Relaxed structures: amorphous SiO2/HfO2 with an oxide layer of 75% Ba and 25% Te

Each slab has the added oxide between SiO2 below and HfO2 above. Learned potentials melted, quenched and relaxed it. DFT then relaxed only its middle, for up to 12 steps.

A slab (Ba6Hf24O106Si24Te2), relaxed in r2SCAN:
162
Lattice="10.5 0 0 0 10.5 0 0 0 30" pbc="T T F"
O 8.869 8.301 5.349
O 10.175 5.834 5.47
O 0.759 0.532 5.606
O 6.502 7.397 5.596
O 6.655 10.052 5.599
O 6.299 2.237 5.736
O 0.396 3.266 5.652
O 8.28 4 5.75
O 0.887 8.255 5.911
Si 10.03 7.358 6.037
Si 7.415 8.677 5.993
Si 9.808 4.388 6.145
O 5.803 4.938 6.148
Si 6.811 3.659 6.342
Si 0.844 1.93 6.457
Si 6.358 0.833 6.58
Si 0.954 9.727 6.592
Si 6.037 6.415 6.791
O 2.39 1.992 7.02
O 4.859 0.7 7.296
O 2.43 9.941 7.26
O 4.779 7.23 7.433
O 7.738 0.859 7.479
O 9.678 7.114 7.6
O 7.6 8.695 7.636
O 10.159 9.803 7.614
Si 3.263 0.778 7.731
O 10.222 1.77 7.657
O 9.866 4.404 7.76
O 6.827 3.411 7.939
O 7.197 6.24 7.95
Si 9.21 0.554 8.126
Si 8.287 7.394 8.368
O 2.878 5.903 8.501
O 4.265 3.652 8.758
Si 3.914 7.117 8.776
O 1.537 3.887 9.125
Si 5.808 3.4 9.187
Si 10.438 4.102 9.219
O 3.169 0.896 9.346
Si 3.006 4.52 9.331
O 2.92 8.329 9.276
O 8.852 0.291 9.681
Ba 5.923 9.533 9.789
O 5.05 7.178 9.895
O 8.571 7.7 9.924
O 5.835 1.976 9.955
O 9.981 2.816 10.095
O 6.309 4.534 10.2
O 9.8 5.265 10.191
O 0.852 0.263 10.35
O 0.782 7.865 10.587
Si 2.354 8.262 10.817
Si 2.461 0.792 10.887
O 3.288 4.711 10.895
Si 9.872 0.156 10.969
Si 9.764 7.835 11.09
O 2.729 9.712 11.472
Si 5.452 1.71 11.553
O 1.646 2.137 11.644
Si 0.095 2.583 11.6
O 3.881 1.381 11.733
O 9.458 9.286 11.736
Si 6.283 4.579 11.809
Si 9.354 5.149 11.774
O 2.971 7.132 11.817
O 6.323 0.425 11.889
O 9.68 1.328 12.099
O 7.838 4.815 12.228
Si 3.599 5.645 12.197
O 9.581 6.691 12.23
O 5.828 3.099 12.366
O 10.298 3.972 12.424
O 5.279 5.712 12.361
O 3.091 5 13.541
Ba 5.473 9.633 13.966
O 3.158 8.766 14.472
Ba 3.231 2.529 14.848
Te 1.371 8.916 14.889
O 5.308 1.252 15.294
O 9.226 7.073 15.608
O 6.147 7.816 15.639
Ba 3.854 6.373 15.663
O 1.367 7.268 15.836
Ba 7.224 2.611 15.935
Te 0.014 5.722 16.046
O 1.578 10.127 16.257
O 6.023 5.093 16.507
O 2.379 4.206 16.6
O 8.829 4.748 16.633
Hf 7.451 6.741 16.556
Ba 5.461 9.857 17.497
O 7.72 8.334 17.902
O 7.732 0.692 18.037
O 0.262 5.919 17.973
O 3.405 8.437 18.018
O 3.363 0.715 18.114
O 0.22 8.538 18.222
O 0.187 0.589 18.349
O 3.82 5.861 18.294
O 0.268 3.458 18.408
Hf 1.932 9.774 18.434
Hf 2.216 4.4 18.531
Hf 5.569 4.773 18.473
O 7.392 5.928 18.477
O 7.096 3.34 18.572
Hf 9.128 9.725 18.631
O 4.214 3.331 18.722
Hf 9.024 4.436 18.756
Hf 3.717 7.325 19.715
Hf 3.675 1.697 19.778
Hf 7.423 1.705 19.767
Hf 0.326 1.941 19.812
Hf 0.326 7.201 19.797
O 5.531 8.314 19.76
Hf 7.239 7.35 19.891
O 2.085 2.984 20.007
O 5.572 0.901 20.145
O 9.031 2.962 20.133
O 1.961 5.817 20.145
O 1.978 8.379 20.087
O 9.031 8.344 20.15
O 9.002 0.448 20.301
O 1.995 0.474 20.267
O 5.606 5.752 20.279
O 9.228 5.755 20.258
O 0.295 1.689 21.923
O 3.799 1.684 21.922
O 7.303 1.688 21.927
O 0.299 6.94 21.935
O 3.801 6.935 21.932
O 7.306 6.937 21.931
O 0.302 4.412 22.131
O 3.799 4.408 22.121
O 7.304 4.411 22.126
O 0.303 9.659 22.123
O 3.804 9.657 22.117
O 7.307 9.66 22.121
Hf 2.053 0.274 22.403
Hf 5.555 0.275 22.406
Hf 9.054 0.279 22.409
Hf 2.052 5.526 22.419
Hf 5.551 5.525 22.412
Hf 9.053 5.529 22.419
Hf 0.3 2.937 23.513
Hf 3.799 2.937 23.508
Hf 7.301 2.939 23.513
Hf 0.304 8.193 23.518
Hf 3.805 8.191 23.513
Hf 7.306 8.191 23.514
O 2.049 1.644 23.874
O 5.551 1.644 23.879
O 9.051 1.646 23.884
O 2.053 4.085 23.946
O 5.548 4.086 23.936
O 9.05 4.088 23.945
O 2.053 6.898 23.889
O 5.556 6.895 23.884
O 9.053 6.899 23.893
O 2.056 9.34 23.936
O 5.555 9.337 23.934
O 9.055 9.342 23.941

A slab (Ba6Hf24O106Si24Te2), relaxed in r2SCAN:
162
Lattice="10.5 0 0 0 10.5 0 0 0 30" pbc="T T F"
O 4.819 0.511 5.405
O 2.461 5.691 5.569
O 5.513 8.206 5.557
O 10.147 10.12 5.645
O 2.208 0.648 5.733
O 5.112 5.533 5.746
O 7.657 6.452 5.71
O 1.726 8.403 5.672
O 7.354 10.024 5.673
O 3.628 3.132 5.759
O 10.402 6.494 5.939
Si 5.764 9.775 6.001
Si 3.611 1.467 6.082
Si 6.106 6.777 6.149
Si 3.704 4.766 6.172
Si 1.471 6.856 6.207
Si 1.202 9.896 6.152
Si 8.765 9.824 6.49
Si 8.962 6.721 6.681
O 8.879 8.307 7.086
O 5.441 9.821 7.608
O 8.666 0.412 7.68
O 3.866 1.414 7.682
O 8.414 3.063 7.827
O 3.632 4.993 7.792
O 1.766 6.825 7.816
O 6.324 6.992 7.755
O 1.096 9.805 7.756
O 8.94 5.704 7.961
Si 5.03 0.634 8.499
O 6.371 1.542 8.549
Si 7.987 1.631 8.476
Si 3.048 6.274 8.637
Si 8.961 4.293 8.757
O 4.09 7.516 8.835
O 0.04 3.918 9.118
Si 5.7 7.261 9.24
Si 1.171 10.49 9.288
O 1.527 1.698 9.557
O 10.199 10.437 9.94
O 4.578 0.528 10.008
O 2.81 5.453 9.953
O 8.182 1.457 10.084
O 8.063 4.41 10.107
O 5.843 5.787 10.109
O 6.351 8.375 10.104
O 2.043 9.418 10.14
Si 0.676 2.992 10.304
Ba 4.184 2.981 10.356
Si 9.397 0.89 10.966
Si 6.983 5.14 11.094
O 10.218 2.231 11.334
O 1.262 4.176 11.288
Si 2.217 5.516 11.424
Si 1.932 8.763 11.645
O 1.947 7.076 11.703
O 6.206 3.979 12.057
O 7.734 6.098 12.127
Ba 6.045 9.742 12.08
O 0.432 8.945 12.187
O 8.976 0.136 12.326
O 3.36 4.943 12.388
O 3.046 9.46 12.574
O 3.003 2.286 12.714
Si 10.235 9.973 13.254
Si 3.004 3.718 13.47
O 0.836 0.612 13.562
Si 5.98 3.936 13.722
Si 7.545 6.521 13.733
O 6.892 7.964 13.832
Hf 2.807 0.539 14.055
O 4.869 0.76 14.25
O 4.451 3.783 14.249
O 1.77 4.219 14.344
O 6.458 5.351 14.308
O 6.7 2.669 14.45
O 9.788 9.166 14.502
O 8.8 6.204 14.66
Ba 0.731 6.919 14.942
Te 4.296 8.148 15.198
Si 5.813 1.523 15.343
O 2.89 9.435 15.373
O 2.289 1.94 15.494
Te 0.507 2.634 15.522
O 3.326 6.635 15.594
O 6.753 0.548 16.185
Ba 8.13 8.881 16.253
O 5.043 2.224 16.597
O 0.472 4.219 16.675
Ba 3.571 4.287 16.838
Ba 8.056 4.819 16.829
O 5.229 8.225 16.825
O 0.034 1.466 16.916
O 10.149 7.487 17.101
Hf 5.942 1.144 18.234
O 7.322 2.575 18.369
O 6.906 6.664 18.433
O 1.934 2.847 18.556
O 1.663 6.317 18.578
O 1.698 9.757 18.595
O 7.073 9.825 18.565
O 9.719 9.906 18.551
Hf 0.595 4.496 18.756
Hf 0.336 8.141 18.753
Hf 5.72 8.323 18.832
Hf 0.428 1.071 18.906
O 4.574 10.092 18.94
O 9.413 5.506 19.031
O 9.919 2.949 19.182
O 4.659 2.122 19.402
O 3.942 4.756 19.549
O 4.119 7.819 19.927
Hf 3.143 2.947 20.143
Hf 7.994 6.362 20.11
Hf 2.981 9.698 20.079
Hf 8.374 9.837 20.149
Hf 8.17 2.659 20.165
Hf 2.877 6.277 20.177
O 9.36 7.966 20.15
O 1.958 1.043 20.522
O 9.553 0.967 20.463
O 6.985 1.015 20.594
O 7.268 4.506 20.643
O 1.567 4.571 20.637
O 1.668 8.078 20.621
O 6.842 8.139 20.632
O 2.897 2.796 22.27
O 8.15 2.797 22.288
O 2.893 6.295 22.269
O 8.145 6.3 22.287
O 2.899 9.809 22.271
O 8.154 9.806 22.288
O 0.368 2.796 22.474
O 5.624 2.799 22.48
O 0.365 6.295 22.471
O 5.619 6.3 22.474
O 0.371 9.798 22.476
O 5.625 9.801 22.479
Hf 1.485 1.048 22.756
Hf 6.739 1.05 22.773
Hf 1.481 4.546 22.754
Hf 6.735 4.549 22.77
Hf 1.48 8.047 22.752
Hf 6.734 8.049 22.771
Hf 4.144 2.798 23.861
Hf 9.402 2.794 23.871
Hf 4.143 6.298 23.858
Hf 9.399 6.295 23.87
Hf 4.147 9.801 23.859
Hf 9.404 9.796 23.871
O 8.108 1.049 24.25
O 2.854 1.053 24.232
O 2.85 4.55 24.227
O 8.104 4.548 24.244
O 8.105 8.049 24.244
O 2.851 8.05 24.221
O 0.051 1.046 24.291
O 5.294 1.048 24.293
O 0.047 4.545 24.288
O 5.29 4.551 24.288
O 0.047 8.043 24.286
O 5.289 8.049 24.29

A slab (Ba6Hf24O106Si24Te2), relaxed in r2SCAN:
162
Lattice="10.5 0 0 0 10.5 0 0 0 30" pbc="T T F"
O 3.032 5.545 5.341
O 3.666 2.724 5.417
O 1.016 7.548 5.375
O 8.821 7.913 5.642
O 10.329 9.98 5.566
O 4.324 0.111 5.802
O 6.169 8.656 5.766
O 1.853 0.997 5.948
O 6.963 6.157 6.005
Si 2.386 6.914 6.022
O 3.54 8.05 6.003
Si 10.304 8.427 6.044
O 9.912 2.078 6.062
Si 3.625 4.202 6.107
Si 3.38 1.358 6.269
Si 7.364 7.682 6.309
Si 4.714 9.126 6.347
Si 0.332 0.782 6.384
O 7.902 3.769 6.494
O 5.187 4.408 6.474
O 10.488 4.592 6.786
Si 9.413 3.357 6.929
Si 6.7 4.818 6.851
O 2.556 3.998 7.33
O 1.871 6.428 7.506
Si 1.29 4.928 7.742
O 10.494 8.426 7.674
O 3.558 1.579 7.876
O 7.48 7.823 7.909
O 4.841 9.188 7.948
O 0.295 0.471 7.988
O 9.469 2.91 8.49
O 6.757 5.049 8.463
Si 10.331 9.633 8.763
O 8.717 9.868 8.97
O 4.723 3.605 9.09
Si 4.358 2.041 9.19
O 5.522 0.896 9.339
O 0.838 4.545 9.29
Si 7.811 8.566 9.305
Si 5.16 9.807 9.397
Si 10.302 3.305 9.822
Si 5.865 4.634 9.752
O 6.429 9.011 10.027
O 0.363 9.048 10.148
O 3.87 9.496 10.299
O 0.679 2.072 10.386
O 8.642 7.719 10.432
O 3.442 1.91 10.499
O 5.248 5.862 10.543
O 6.923 3.781 10.624
O 9.448 3.696 11.13
Ba 2.769 5.947 11.091
Si 9.925 8.315 11.302
O 1.751 10.481 11.578
Si 1.078 1.412 11.812
Si 7.974 4.133 11.802
Si 3.178 9.734 11.755
Si 3.72 1.944 12.106
O 0.368 7.306 12.082
O 8.253 5.593 12.323
O 4.804 3.053 12.386
O 3.02 8.313 12.429
O 9.252 9.375 12.36
O 4.067 0.397 12.54
O 2.186 2.351 12.604
Ba 6.482 7.15 12.749
O 10.324 1.229 12.813
O 7.433 3.232 13.082
O 2.192 5.732 13.496
Si 5.832 3.498 13.634
Si 9.91 10.299 13.571
O 5.575 5.075 13.824
Hf 1.453 7.523 13.891
Ba 0.154 4.217 13.979
O 0.692 9.54 14.228
O 8.966 0.127 14.818
O 5.541 2.511 14.84
O 0.164 6.67 15.137
O 3.125 7.989 15.053
Te 3.627 9.661 15.768
Ba 4.042 5.647 15.872
Ba 7.606 2.25 16.166
O 7.624 6.526 16.178
O 9.612 4.35 16.308
O 0.201 1.859 16.406
Hf 10.223 10.434 16.545
O 5.012 8.912 16.734
O 2.263 3.806 16.799
Hf 9.568 6.446 16.814
O 2.075 9.618 16.857
O 6.273 4.343 17.093
O 9.911 8.41 17.293
Si 6.835 5.81 17.431
Hf 0.435 3.545 17.538
O 8.685 0.242 17.684
Te 3.792 3.077 18.005
O 5.668 6.719 18.129
O 0.331 5.594 18.28
O 8.077 5.771 18.517
O 0.572 0.072 18.624
O 3.817 4.822 18.617
O 4.051 10.382 18.645
Hf 5.471 8.796 18.935
Hf 2.241 9.331 18.917
O 7.454 8.557 18.985
O 3.547 7.825 19.161
Hf 9.348 9.217 19.176
O 2.505 2.298 19.255
O 10.197 2.78 19.267
O 5.135 2.535 19.437
O 0.848 8.127 19.563
Ba 7.634 2.978 20.127
Hf 0.576 1.307 20.208
Hf 4.203 6.133 20.155
Hf 0.365 6.28 20.233
Hf 4.188 1.041 20.29
Hf 7.477 6.728 20.283
O 9.226 7.67 20.527
O 5.648 7.641 20.565
O 5.701 10.362 20.632
O 2.295 0.041 20.669
O 9.468 0.174 20.659
O 5.95 5.135 20.72
O 2.261 5.541 20.732
O 9.223 5.154 20.796
O 0.552 1.236 22.379
O 4.059 1.238 22.374
O 7.562 1.232 22.383
O 0.549 6.483 22.379
O 4.058 6.482 22.375
O 7.554 6.482 22.379
O 0.553 3.958 22.567
O 4.056 3.961 22.568
O 7.553 3.954 22.568
O 0.557 9.211 22.57
O 4.061 9.213 22.559
O 7.563 9.207 22.57
Hf 2.303 5.079 22.861
Hf 5.807 5.079 22.862
Hf 9.302 5.077 22.861
Hf 2.31 10.33 22.857
Hf 5.813 10.33 22.857
Hf 9.31 10.331 22.868
Hf 0.555 2.494 23.96
Hf 4.057 2.495 23.957
Hf 7.555 2.494 23.963
Hf 0.554 7.744 23.959
Hf 4.057 7.747 23.952
Hf 7.556 7.742 23.961
O 2.311 1.206 24.324
O 5.807 1.207 24.326
O 9.31 1.205 24.34
O 2.304 6.458 24.325
O 5.807 6.457 24.331
O 9.304 6.454 24.331
O 2.304 3.647 24.388
O 5.805 3.648 24.392
O 9.303 3.646 24.388
O 2.31 8.897 24.382
O 5.805 8.898 24.382
O 9.307 8.895 24.395

A slab (Ba6Hf24O106Si24Te2), relaxed in r2SCAN:
162
Lattice="10.5 0 0 0 10.5 0 0 0 30" pbc="T T F"
O 9.397 2.346 5.33
O 8.346 4.826 5.337
O 0.727 4.237 5.364
Si 9.644 3.925 5.732
O 1.41 1.772 5.8
O 10.32 10.194 5.821
O 6.551 6.678 5.944
O 3.377 3.662 6.007
Si 10.37 1.303 6.116
Si 1.814 3.294 6.21
O 2.364 9.515 6.325
Si 7.235 5.285 6.454
O 4.699 8.564 6.549
O 6.019 4.172 6.599
Si 0.819 9.331 6.776
O 4.219 6.012 6.868
Si 5.361 7.169 6.936
Si 4.443 4.417 6.991
O 0.429 7.787 7.104
O 9.6 4.135 7.319
Si 3.451 9.07 7.453
O 9.992 1.498 7.698
O 1.483 3.366 7.808
O 7.773 5.666 7.963
O 2.749 7.837 8.291
O 0.869 9.965 8.276
Si 0.24 4.218 8.437
O 4.112 3.984 8.516
O 0.948 5.666 8.549
Si 1.226 7.245 8.453
O 5.928 7.349 8.463
O 4.053 10.207 8.456
Si 10.428 0.563 8.951
Si 7.158 6.555 9.181
O 9.028 10.491 9.57
O 0.633 7.829 9.819
O 10.157 3.81 9.867
O 8.225 7.545 9.95
O 6.187 10.364 9.936
O 0.942 1.227 10.025
Si 4.584 10.128 9.974
Si 3.821 4.248 10.119
O 6.633 5.616 10.407
Si 7.678 0.247 10.521
O 2.527 3.289 10.483
O 3.674 0.815 10.614
O 3.672 5.867 10.616
O 4.234 8.642 10.584
Si 2.297 1.677 10.81
O 4.959 3.549 11.042
O 7.74 1.68 11.135
Si 0.699 7.287 11.319
Si 10.163 4.325 11.409
Si 3.716 7.342 11.42
O 0.472 5.723 11.471
Si 8.408 8.048 11.513
O 7.878 9.554 11.705
O 8.614 4.553 11.835
Si 7.259 5.417 11.906
O 2.158 7.684 11.907
O 9.979 8.093 12.045
O 2 1.418 12.372
O 7.65 6.927 12.437
O 0.287 3.319 12.46
Si 5.07 3.538 12.66
O 4.582 7.397 12.8
O 6.263 4.65 12.936
Ba 8.666 1.799 13.335
O 5.483 2.079 13.287
O 3.698 4.009 13.375
Hf 1.912 2.949 13.742
O 4.524 10.009 13.672
Ba 1.501 9.832 13.957
Si 4.512 8.409 14.157
Si 4.739 1.018 14.363
O 3.258 1.605 14.715
O 1.353 4.676 14.791
O 3.058 8.101 14.803
O 0.555 2.113 15.032
O 8.724 3.59 14.978
O 5.63 8.001 15.222
O 5.707 0.907 15.627
Ba 3.7 5.685 15.653
O 10.266 8.349 15.713
Hf 10.414 3.93 15.882
Ba 7.724 7.076 16.28
Ba 7.009 2.908 16.66
O 1.859 9.886 16.762
O 5.642 4.924 17.094
O 9.245 5.078 17.115
Te 1.023 8.207 17.064
Te 1.757 1.461 17.334
O 1.253 3.497 17.544
Ba 5.235 9.956 17.782
O 10.373 8.827 18.442
O 0.215 1.109 18.533
O 3.213 1.202 18.529
O 7.554 8.854 18.451
O 7.365 1.002 18.649
O 3.618 3.812 18.848
O 0.375 6.297 18.837
O 3.611 6.312 18.783
O 7.171 6.297 18.843
Hf 5.339 5.001 19.068
Hf 8.959 5.132 19.087
Hf 8.898 10.174 19.078
O 7.558 3.694 19.187
Hf 1.859 4.793 19.284
O 10.341 3.867 19.754
O 5.312 8.615 20.014
O 2.02 8.599 20.086
Hf 7.014 2.106 20.334
Hf 3.699 2.244 20.316
Hf 7.13 7.7 20.257
Hf 0.405 2.085 20.448
O 5.429 3.409 20.41
Hf 3.665 7.546 20.395
Hf 0.284 7.652 20.36
O 8.969 8.885 20.602
O 8.991 1.131 20.725
O 2.026 3.393 20.697
O 5.381 0.947 20.759
O 5.456 6.203 20.825
O 8.974 6.296 20.794
O 1.986 0.935 20.878
O 1.924 6.147 20.882
O 0.199 2.131 22.47
O 3.705 2.127 22.468
O 7.205 2.129 22.469
O 0.198 7.383 22.483
O 3.704 7.379 22.48
O 7.206 7.381 22.481
O 0.207 4.856 22.676
O 3.707 4.854 22.672
O 7.208 4.854 22.674
O 0.206 10.103 22.669
O 3.706 10.1 22.666
O 7.207 10.101 22.669
Hf 1.956 0.717 22.951
Hf 5.458 0.716 22.951
Hf 8.956 0.719 22.954
Hf 1.957 5.969 22.965
Hf 5.459 5.968 22.965
Hf 8.956 5.972 22.969
Hf 0.207 3.38 24.057
Hf 3.707 3.378 24.054
Hf 7.208 3.378 24.057
Hf 0.205 8.636 24.064
Hf 3.707 8.634 24.061
Hf 7.207 8.633 24.063
O 1.956 2.086 24.422
O 5.456 2.085 24.423
O 8.955 2.086 24.429
O 1.954 7.339 24.436
O 5.456 7.338 24.437
O 8.954 7.34 24.444
O 1.96 4.526 24.488
O 5.457 4.525 24.487
O 8.958 4.527 24.489
O 1.958 9.781 24.482
O 5.455 9.781 24.483
O 8.957 9.783 24.485

A slab (Ba6Hf24O106Si24Te2), relaxed in r2SCAN:
162
Lattice="10.5 0 0 0 10.5 0 0 0 30" pbc="T T F"
O 9.19 0.723 5.315
O 6.332 1.3 5.294
O 3.861 0.31 5.458
O 1.359 10.039 5.541
O 3.289 8.157 5.721
O 3.444 5.372 5.874
Si 7.74 1.018 6.069
Si 4.929 1.329 6.148
Si 2.856 9.693 6.104
Si 10.483 0.13 6.186
O 4.402 2.863 6.228
Si 3.821 6.833 6.5
O 5.456 6.79 6.518
Si 3.469 4.04 6.824
O 7.414 4.981 6.787
O 1.947 3.514 6.873
O 8.003 7.577 6.883
O 7.447 10.14 6.851
O 9.841 3.925 7.021
O 0.426 1.409 7.056
O 7.867 2.301 7.055
O 9.927 9.384 7.059
Si 6.879 6.454 7.212
Si 0.567 2.962 7.448
Si 8.284 3.799 7.483
Si 8.409 9.022 7.489
O 5.157 0.792 7.682
O 3.045 9.826 7.734
O 3.082 6.84 7.979
O 3.98 4.497 8.329
O 5.314 8.679 8.502
Si 4.472 10.071 8.507
O 6.716 6.516 8.831
O 0.556 2.949 9.066
O 8.104 3.951 9.075
O 8.279 9.181 9.081
Si 3.489 5.801 9.169
Si 5.762 7.552 9.587
O 2.31 5.342 10.128
O 4.477 6.723 10.139
O 4.154 10.37 10.076
O 1.775 0.9 10.291
Si 0.775 2.145 10.411
Si 7.233 3.737 10.44
O 5.728 4.152 10.536
Si 8.102 8.847 10.647
O 7.3 2.098 10.78
O 6.592 8.171 10.85
O 9.874 1.591 10.962
O 9.267 7.86 11.145
Si 2.99 0.249 11.197
O 1.317 3.271 11.484
Si 1.642 4.885 11.525
O 8.047 10.195 11.527
Si 8.426 1.283 11.576
O 8.164 4.413 11.628
O 0.22 5.639 11.561
O 2.494 9.318 11.911
Si 10.031 6.927 12.243
O 3.387 1.26 12.336
Ba 4.858 3.253 12.723
O 2.643 5.142 12.766
Ba 4.548 7.256 12.933
O 0.738 7.688 12.981
O 0.212 10.289 13.049
O 8.444 1.674 13.132
Si 7.873 5.133 13.065
Si 1.336 9.2 13.113
O 6.379 5.614 13.192
O 8.911 6.401 13.28
Ba 0.703 1.994 13.8
O 8.381 4.069 14.226
Si 8.062 2.495 14.556
O 2.053 9.236 14.586
Ba 7.158 9.866 14.674
O 6.501 2.201 14.751
O 4.601 9.873 14.785
O 4.321 5.313 14.867
O 2.691 3.128 15.04
Te 2.474 4.952 15.17
O 9.135 1.851 15.561
Si 3.365 9.252 15.574
O 6.404 7.459 15.78
O 9.021 8.531 15.91
O 3.616 7.714 16.04
Ba 4.708 1.736 16.446
Hf 4.987 6.315 16.576
Hf 8.169 7.031 16.678
O 2.948 10.164 16.904
O 3.035 5.036 17.035
O 9.738 5.685 16.978
O 6.483 0.002 17.139
Ba 10.144 10.405 17.137
O 6.775 5.32 17.182
Te 9.966 4.45 18.367
O 7.854 7.929 18.47
O 1.776 2.965 18.582
O 7.902 3.037 18.631
O 4.749 5.979 18.619
O 1.596 8.105 18.595
O 4.817 3.353 18.786
Hf 6.751 9.746 18.83
O 4.805 8.78 18.908
Hf 2.838 9.621 18.889
Hf 3.005 4.548 19.025
Hf 6.56 4.552 19.028
O 8.574 0.178 19.25
O 1.086 0.203 19.276
O 0.922 5.388 19.278
O 8.696 5.375 19.476
O 3.413 0.797 19.926
O 6.268 0.779 20.082
Hf 1.459 1.875 20.189
Hf 8.176 1.853 20.195
Hf 1.368 7.178 20.282
Hf 4.785 7.248 20.272
Hf 4.82 2.082 20.405
Hf 8.17 7.183 20.366
O 3.086 5.991 20.465
O 6.463 5.987 20.467
O 10.067 2.69 20.596
O 6.567 3.244 20.838
O 3.055 3.255 20.821
O 10.019 7.952 20.759
O 2.987 8.505 20.79
O 6.62 8.484 20.805
O 1.3 1.971 22.453
O 4.796 1.972 22.454
O 8.299 1.971 22.454
O 1.3 7.222 22.457
O 4.797 7.221 22.458
O 8.296 7.223 22.458
O 1.297 4.493 22.645
O 8.298 4.493 22.648
O 1.297 9.743 22.648
O 4.801 9.745 22.647
O 4.798 4.493 22.65
O 8.297 9.743 22.651
Hf 3.047 3.375 22.938
Hf 6.547 3.376 22.938
Hf 10.048 3.375 22.938
Hf 3.049 8.626 22.941
Hf 6.546 8.624 22.944
Hf 10.048 8.625 22.942
Hf 1.298 0.71 24.034
Hf 4.799 0.71 24.036
Hf 8.299 0.709 24.037
Hf 1.298 5.959 24.036
Hf 4.797 5.959 24.039
Hf 8.298 5.959 24.037
O 3.046 1.999 24.411
O 6.549 1.993 24.405
O 10.048 1.995 24.407
O 3.048 7.25 24.413
O 6.545 7.245 24.413
O 10.048 7.246 24.411
O 3.045 4.808 24.465
O 6.549 4.804 24.467
O 10.048 4.806 24.465
O 3.049 10.059 24.464
O 6.547 10.053 24.472
O 10.049 10.056 24.469

A slab (Ba6Hf24O106Si24Te2), relaxed in r2SCAN:
162
Lattice="10.5 0 0 0 10.5 0 0 0 30" pbc="T T F"
O 3.067 4.83 5.345
O 4.667 7.1 5.413
O 5.625 4.54 5.465
O 2.52 8.545 5.54
O 5.421 1.825 5.726
O 1.335 2.779 5.755
O 0.708 10.421 5.797
Si 4.436 5.567 5.859
O 0.04 7.7 5.875
O 4.965 9.688 5.858
O 9.241 5.176 5.985
Si 4.02 8.399 6.149
O 3.071 0.876 6.246
O 7.597 3.036 6.224
Si 5.995 3.208 6.33
Si 1.106 8.886 6.258
Si 1.522 1.25 6.36
Si 2.011 4.146 6.387
Si 4.64 0.647 6.491
Si 10.241 6.297 6.653
O 1.077 5.396 6.841
Si 8.636 4.002 6.955
O 4.352 5.691 7.48
O 9.753 3.099 7.696
O 2.792 3.655 7.74
O 3.855 8.33 7.779
O 1.115 1.322 7.905
O 5.402 3.393 7.854
O 1.316 8.785 7.884
O 5.012 0.699 8.076
O 7.817 4.798 8.111
O 9.558 6.74 8.072
Si 4.153 4.334 8.339
Si 10.461 2.067 8.714
Si 2.661 8.774 8.801
O 9.324 0.865 8.986
Si 8.626 5.834 9.041
O 2.784 10.373 9.163
Si 4.288 0.44 9.515
O 7.691 9.18 9.687
O 4.33 4.764 9.843
O 7.561 6.619 9.912
O 9.733 5.146 10.004
Si 8.705 10.389 10.107
O 2.906 8.005 10.177
O 4.07 1.851 10.322
O 0.319 2.549 10.255
O 1.899 5.33 10.506
O 4.779 9.802 10.533
Si 7.275 7.977 10.722
O 9.996 9.594 10.812
Si 0.393 5.519 11.048
Si 3.416 5.167 11.1
O 7.812 0.712 11.166
O 5.812 7.83 11.331
Si 4.195 8.212 11.294
O 0.215 7.043 11.607
Ba 1.918 0.257 11.79
Si 4.438 2.446 11.84
Si 10.227 2.912 11.822
O 8.613 3.067 11.814
O 6.052 2.632 11.878
O 3.831 6.506 11.866
O 8.291 8.084 12.024
Si 9.884 8.424 11.986
O 3.625 3.868 12.063
Si 7.499 1.946 12.2
O 0.278 4.412 12.233
O 3.587 8.891 12.628
O 3.892 1.45 12.944
O 0.214 1.817 12.869
O 0.101 9.002 13.287
O 7.538 1.318 13.666
Ba 2.098 7.202 13.877
Ba 5.457 10.189 13.934
Ba 9.593 0.396 14.858
O 3.464 9.244 15.526
Te 4.399 4.301 15.569
O 0.432 6.371 15.681
O 9.197 3.249 15.752
O 4.575 6.145 15.756
O 6.276 8.342 15.848
O 4.403 1.239 16.131
Te 0.49 3.668 16.206
O 7.702 6.005 16.395
O 5.97 3.624 16.499
O 1.004 1.861 16.59
Si 7.428 7.595 16.733
Hf 2.716 0.253 16.794
Hf 4.331 8.039 16.756
O 8.87 8.334 16.835
O 0.98 9.668 16.801
O 3.332 3.98 17.031
Hf 7.876 4.21 17.134
Hf 0.461 7.655 17.058
O 2.568 7.204 17.306
Hf 5.34 1.851 17.782
O 10.157 4.047 17.918
O 3.662 9.474 18.102
O 7.405 2.46 18.235
O 6.505 7.481 18.159
O 6.216 0.161 18.28
O 3.325 1.437 18.479
O 10.375 6.669 18.736
O 7.366 4.869 19.011
Ba 10.323 1.129 19.165
Ba 3.339 5.643 19.2
O 5.117 3.005 19.635
O 1.678 3.498 19.881
Hf 10.455 4.699 19.936
Hf 6.973 6.654 19.942
O 1.507 8.721 19.996
Hf 6.706 9.858 20.001
O 8.324 8.519 20.089
Hf 3.404 9.569 20.129
Hf 7.245 2.953 20.179
O 5.148 8.528 20.242
Hf 3.252 2.319 20.271
O 9.166 3.247 20.325
Hf 10.333 7.764 20.425
O 8.005 0.916 20.498
O 2.008 0.738 20.641
O 4.879 0.588 20.676
O 5.349 5.886 20.675
O 8.871 6.048 20.715
O 1.251 6.089 20.725
O 3.361 4.498 22.273
O 6.861 4.499 22.271
O 10.364 4.5 22.272
O 3.361 9.748 22.271
O 6.862 9.749 22.269
O 10.362 9.75 22.27
O 3.363 1.776 22.466
O 6.862 1.775 22.464
O 10.364 1.776 22.465
O 3.362 7.024 22.468
O 6.863 7.025 22.464
O 10.363 7.026 22.465
Hf 1.612 0.663 22.755
Hf 5.112 0.662 22.754
Hf 8.613 0.663 22.753
Hf 1.612 5.912 22.757
Hf 5.112 5.911 22.756
Hf 8.613 5.912 22.756
Hf 3.363 3.247 23.856
Hf 6.863 3.247 23.855
Hf 10.363 3.248 23.855
Hf 3.364 8.498 23.856
Hf 6.863 8.498 23.852
Hf 10.363 8.499 23.855
O 1.61 4.543 24.232
O 5.112 4.543 24.231
O 8.612 4.541 24.228
O 1.61 9.793 24.229
O 5.113 9.793 24.228
O 8.611 9.792 24.226
O 1.613 2.1 24.279
O 5.113 2.102 24.279
O 8.612 2.1 24.278
O 1.613 7.351 24.281
O 5.114 7.353 24.279
O 8.613 7.351 24.28
